Relaxed structures: Fm-3m Pt(111) on P63/m Nb3Te4(11-20)

21 cells of Pt(111) on 2 of Nb3Te4(11-20), with [2-31] along [0001]; the film is strained by −0.9% and −2.6% in the plane and +2.6% along its normal. The learned potential PET-MAD placed the film on the substrate, for up to three pairs of terminations. DFT then relaxed up to 6 Å on each side of the interface, with the rest of the substrate held and the rest of the film rigid, and the same atoms of each slab alone.

The interface (Nb36Pt126Te48), relaxed in r2SCAN+rVV10:
210
Lattice="-7.2964 0 0 -3.6482 -18.6229 0 0 0 43.2" pbc="T T F"
Te -10.03 -15.536 7.087
Te -6.382 -15.536 7.087
Nb -8.206 -17.261 8.348
Nb -4.558 -17.261 8.348
Te -6.382 -5.747 8.523
Te -2.734 -5.747 8.523
Te -6.381 -0.717 8.579
Te -2.733 -0.717 8.579
Nb -8.208 -14.25 9.081
Nb -4.56 -14.25 9.081
Te -6.383 -12.149 9.369
Te -2.735 -12.149 9.369
Nb -6.384 -3.327 9.78
Nb -2.736 -3.327 9.78
Te -8.208 -8.728 10.643
Te -4.56 -8.728 10.643
Nb -8.207 -5.364 10.601
Nb -4.559 -5.364 10.601
Te -8.212 -16.366 10.896
Te -4.563 -16.366 10.896
Nb -10.035 -14.205 11.29
Nb -6.387 -14.205 11.29
Te -4.561 -2.799 11.769
Te -0.912 -2.799 11.769
Nb -6.384 -10.271 12.075
Nb -2.736 -10.271 12.075
Te -8.208 -12.442 12.726
Te -4.559 -12.442 12.726
Te -6.382 -6.171 12.738
Te -2.734 -6.171 12.738
Nb -8.208 -8.369 13.426
Nb -4.56 -8.369 13.426
Te -10.033 -15.485 13.877
Te -6.384 -15.485 13.877
Nb -4.56 -4.55 14.297
Nb -0.912 -4.55 14.297
Te -6.384 -9.913 14.858
Te -2.736 -9.913 14.858
Te -6.384 -2.537 14.918
Te -2.736 -2.537 14.918
Nb -6.384 -12.918 14.964
Nb -2.736 -12.918 14.964
Nb -8.208 -15.016 15.93
Nb -4.56 -15.016 15.93
Te -8.208 -18.022 16.036
Te -4.56 -18.022 16.036
Te -8.208 -6.774 15.976
Te -4.56 -6.774 15.976
Nb -6.384 -4.762 16.597
Nb -2.736 -4.762 16.597
Te -8.208 -12.45 17.017
Te -4.56 -12.45 17.017
Nb -6.384 -0.943 17.468
Nb -2.736 -0.943 17.468
Te -4.561 -3.097 18.09
Te -9.997 -15.398 18.2
Te -6.407 -15.411 18.197
Te -0.931 -3.115 18.222
Nb -8.22 -17.672 18.751
Nb -4.553 -17.62 18.786
Nb -4.562 -13.709 19.642
Te -6.338 -11.356 19.642
Te -6.436 -6.066 19.599
Nb -8.186 -13.634 19.72
Te -2.786 -11.376 19.665
Te -2.731 -6.034 19.793
Te -6.399 -0.523 20.2
Te -2.732 -0.496 20.206
Nb -6.195 -3.426 20.388
Nb -2.991 -3.38 20.402
Te -8.178 -16.384 21.226
Te -4.507 -16.069 21.294
Te -4.635 -8.214 21.651
Nb -4.68 -5.359 21.771
Nb -8.068 -5.617 21.858
Te -8.239 -8.494 21.984
Te -4.54 -12.699 22.189
Te -0.936 -2.832 22.187
Te -8.247 -12.197 22.256
Nb -9.665 -14.566 22.44
Nb -6.63 -14.582 22.412
Nb -6.128 -10.356 22.419
Nb -3.152 -10.295 22.461
Te -4.606 -2.51 22.455
Pt -8.456 -16.733 24.044
Pt -6.312 -6.082 24.017
Pt -1.635 -6.969 24.129
Pt -3.701 -5.213 24.186
Pt -4.232 -7.865 24.251
Pt -3.761 -17.644 24.437
Pt -1.088 -4.368 24.369
Pt -5.3 -0.732 24.434
Pt -6.365 -18.492 24.514
Pt -5.821 -15.921 24.503
Pt -6.859 -8.707 24.452
Pt -0.601 -1.633 24.506
Pt -2.66 -12.322 24.634
Pt -5.794 -3.483 24.63
Pt -3.26 -15.048 24.721
Pt -7.904 -14.129 24.686
Pt -5.286 -13.251 24.679
Pt -7.309 -11.394 24.702
Pt -4.726 -10.511 24.679
Pt -2.129 -9.626 24.714
Pt -3.184 -2.56 24.693
Pt -3.147 -6.71 26.606
Pt -5.761 -7.56 26.688
Pt -7.826 -5.82 26.66
Pt -7.87 -18.249 26.781
Pt -5.214 -4.976 26.796
Pt -2.631 -4.086 26.836
Pt -6.825 -0.54 26.805
Pt -5.23 -17.383 26.855
Pt -9.913 -16.525 26.864
Pt -7.354 -15.627 26.885
Pt -3.7 -9.303 26.949
Pt -8.367 -8.409 26.893
Pt -7.341 -3.193 26.859
Pt -4.749 -2.286 26.95
Pt -2.14 -1.389 26.913
Pt -4.758 -14.726 26.975
Pt -9.453 -13.812 26.98
Pt -6.835 -12.932 26.979
Pt -4.224 -12.018 26.98
Pt -8.914 -11.112 26.984
Pt -6.308 -10.202 26.956
Pt -9.374 -17.999 29.134
Pt -6.777 -17.111 29.145
Pt -7.269 -7.282 29.128
Pt -4.672 -6.43 29.086
Pt -2.073 -5.561 29.081
Pt -4.174 -16.227 29.189
Pt -8.871 -15.335 29.201
Pt -6.281 -14.435 29.234
Pt -3.68 -13.533 29.239
Pt -8.37 -12.633 29.218
Pt -5.764 -11.736 29.221
Pt -3.159 -10.835 29.236
Pt -7.843 -9.937 29.227
Pt -5.231 -9.051 29.191
Pt -2.604 -8.162 29.185
Pt -6.773 -4.673 29.151
Pt -4.168 -3.799 29.197
Pt -1.569 -2.915 29.184
Pt -6.271 -2.02 29.195
Pt -3.655 -1.131 29.204
Pt -1.037 -0.256 29.178
Pt -6.238 -18.579 31.482
Pt -3.632 -17.693 31.482
Pt -8.322 -16.806 31.482
Pt -5.716 -15.919 31.482
Pt -3.111 -15.032 31.482
Pt -7.801 -14.145 31.482
Pt -5.195 -13.259 31.482
Pt -2.59 -12.372 31.482
Pt -7.28 -11.485 31.482
Pt -4.674 -10.598 31.482
Pt -2.068 -9.711 31.482
Pt -6.759 -8.825 31.482
Pt -4.153 -7.938 31.482
Pt -1.547 -7.051 31.482
Pt -6.238 -6.164 31.482
Pt -3.632 -5.277 31.482
Pt -1.026 -4.391 31.482
Pt -5.717 -3.504 31.482
Pt -3.111 -2.617 31.482
Pt -0.505 -1.73 31.482
Pt -5.195 -0.843 31.482
Pt -7.801 -18.284 33.793
Pt -5.195 -17.397 33.793
Pt -9.886 -16.51 33.793
Pt -7.28 -15.623 33.793
Pt -4.674 -14.736 33.793
Pt -9.365 -13.85 33.793
Pt -6.759 -12.963 33.793
Pt -4.153 -12.076 33.793
Pt -8.844 -11.189 33.793
Pt -6.238 -10.302 33.793
Pt -3.632 -9.416 33.793
Pt -8.322 -8.529 33.793
Pt -5.717 -7.642 33.793
Pt -3.111 -6.755 33.793
Pt -7.801 -5.868 33.793
Pt -5.195 -4.982 33.793
Pt -2.59 -4.095 33.793
Pt -7.28 -3.208 33.793
Pt -4.674 -2.321 33.793
Pt -2.068 -1.434 33.793
Pt -6.759 -0.547 33.793
Pt -9.367 -17.99 36.144
Pt -6.761 -17.104 36.144
Pt -4.155 -16.217 36.144
Pt -8.846 -15.33 36.144
Pt -6.24 -14.443 36.144
Pt -3.634 -13.556 36.144
Pt -8.325 -12.67 36.144
Pt -5.719 -11.783 36.144
Pt -3.113 -10.896 36.144
Pt -7.804 -10.009 36.144
Pt -5.198 -9.122 36.144
Pt -2.592 -8.236 36.144
Pt -7.282 -7.349 36.144
Pt -4.677 -6.462 36.144
Pt -2.071 -5.575 36.144
Pt -6.761 -4.688 36.144
Pt -4.155 -3.801 36.144
Pt -1.55 -2.915 36.144
Pt -6.24 -2.028 36.144
Pt -3.634 -1.141 36.144
Pt -1.028 -0.254 36.144

The strained slab of Fm-3m Pt(111) alone (Pt126), relaxed in r2SCAN+rVV10:
126
Lattice="-7.2964 0 0 -3.6482 -18.6229 0 0 0 25.6" pbc="T T F"
Pt -6.365 -18.507 7.055
Pt -3.759 -17.62 7.055
Pt -8.45 -16.734 7.055
Pt -5.844 -15.847 7.055
Pt -3.238 -14.96 7.055
Pt -7.929 -14.073 7.055
Pt -5.323 -13.186 7.055
Pt -2.717 -12.3 7.055
Pt -7.407 -11.413 7.055
Pt -4.801 -10.526 7.055
Pt -2.196 -9.639 7.055
Pt -6.886 -8.752 7.055
Pt -4.28 -7.865 7.055
Pt -1.675 -6.979 7.055
Pt -6.365 -6.092 7.055
Pt -3.759 -5.205 7.055
Pt -1.153 -4.318 7.055
Pt -5.844 -3.432 7.055
Pt -3.238 -2.545 7.055
Pt -0.632 -1.658 7.055
Pt -5.323 -0.771 7.055
Pt -7.884 -18.207 9.376
Pt -5.278 -17.32 9.376
Pt -9.969 -16.434 9.376
Pt -7.363 -15.547 9.376
Pt -4.757 -14.66 9.376
Pt -9.448 -13.773 9.376
Pt -6.842 -12.886 9.376
Pt -4.236 -11.999 9.376
Pt -8.927 -11.113 9.376
Pt -6.321 -10.226 9.376
Pt -3.715 -9.339 9.376
Pt -8.405 -8.452 9.376
Pt -5.799 -7.566 9.376
Pt -3.194 -6.679 9.376
Pt -7.884 -5.792 9.376
Pt -5.278 -4.905 9.376
Pt -2.672 -4.018 9.376
Pt -7.363 -3.131 9.376
Pt -4.757 -2.245 9.376
Pt -2.151 -1.358 9.376
Pt -6.842 -0.471 9.376
Pt -9.414 -17.915 11.665
Pt -6.808 -17.028 11.665
Pt -4.202 -16.141 11.665
Pt -8.892 -15.255 11.665
Pt -6.287 -14.368 11.665
Pt -3.681 -13.481 11.665
Pt -8.371 -12.594 11.665
Pt -5.766 -11.707 11.665
Pt -3.16 -10.82 11.665
Pt -7.85 -9.934 11.665
Pt -5.244 -9.047 11.665
Pt -2.638 -8.16 11.665
Pt -7.329 -7.273 11.665
Pt -4.723 -6.386 11.665
Pt -2.117 -5.5 11.665
Pt -6.808 -4.613 11.665
Pt -4.202 -3.726 11.665
Pt -1.596 -2.839 11.665
Pt -6.287 -1.952 11.665
Pt -3.681 -1.065 11.665
Pt -1.075 -0.179 11.665
Pt -6.253 -18.517 13.953
Pt -3.647 -17.63 13.953
Pt -8.338 -16.743 13.953
Pt -5.732 -15.856 13.953
Pt -3.126 -14.969 13.953
Pt -7.817 -14.082 13.953
Pt -5.211 -13.196 13.953
Pt -2.605 -12.309 13.953
Pt -7.295 -11.422 13.953
Pt -4.69 -10.535 13.953
Pt -2.084 -9.649 13.953
Pt -6.774 -8.762 13.953
Pt -4.168 -7.875 13.953
Pt -1.563 -6.988 13.953
Pt -6.253 -6.101 13.953
Pt -3.647 -5.215 13.953
Pt -1.042 -4.328 13.953
Pt -5.732 -3.441 13.953
Pt -3.126 -2.554 13.953
Pt -0.52 -1.667 13.953
Pt -5.211 -0.78 13.953
Pt -7.817 -18.221 16.264
Pt -5.211 -17.334 16.264
Pt -9.902 -16.447 16.264
Pt -7.296 -15.56 16.264
Pt -4.69 -14.674 16.264
Pt -9.38 -13.787 16.264
Pt -6.774 -12.9 16.264
Pt -4.169 -12.013 16.264
Pt -8.859 -11.126 16.264
Pt -6.253 -10.239 16.264
Pt -3.647 -9.353 16.264
Pt -8.338 -8.466 16.264
Pt -5.732 -7.579 16.264
Pt -3.126 -6.692 16.264
Pt -7.817 -5.806 16.264
Pt -5.211 -4.919 16.264
Pt -2.605 -4.032 16.264
Pt -7.296 -3.145 16.264
Pt -4.69 -2.258 16.264
Pt -2.084 -1.371 16.264
Pt -6.774 -0.485 16.264
Pt -9.383 -17.927 18.616
Pt -6.777 -17.041 18.616
Pt -4.171 -16.154 18.616
Pt -8.861 -15.267 18.616
Pt -6.256 -14.38 18.616
Pt -3.65 -13.493 18.616
Pt -8.34 -12.607 18.616
Pt -5.734 -11.72 18.616
Pt -3.128 -10.833 18.616
Pt -7.819 -9.946 18.616
Pt -5.213 -9.059 18.616
Pt -2.607 -8.173 18.616
Pt -7.298 -7.286 18.616
Pt -4.692 -6.399 18.616
Pt -2.086 -5.512 18.616
Pt -6.777 -4.625 18.616
Pt -4.171 -3.739 18.616
Pt -1.565 -2.852 18.616
Pt -6.255 -1.965 18.616
Pt -3.65 -1.078 18.616
Pt -1.044 -0.191 18.616
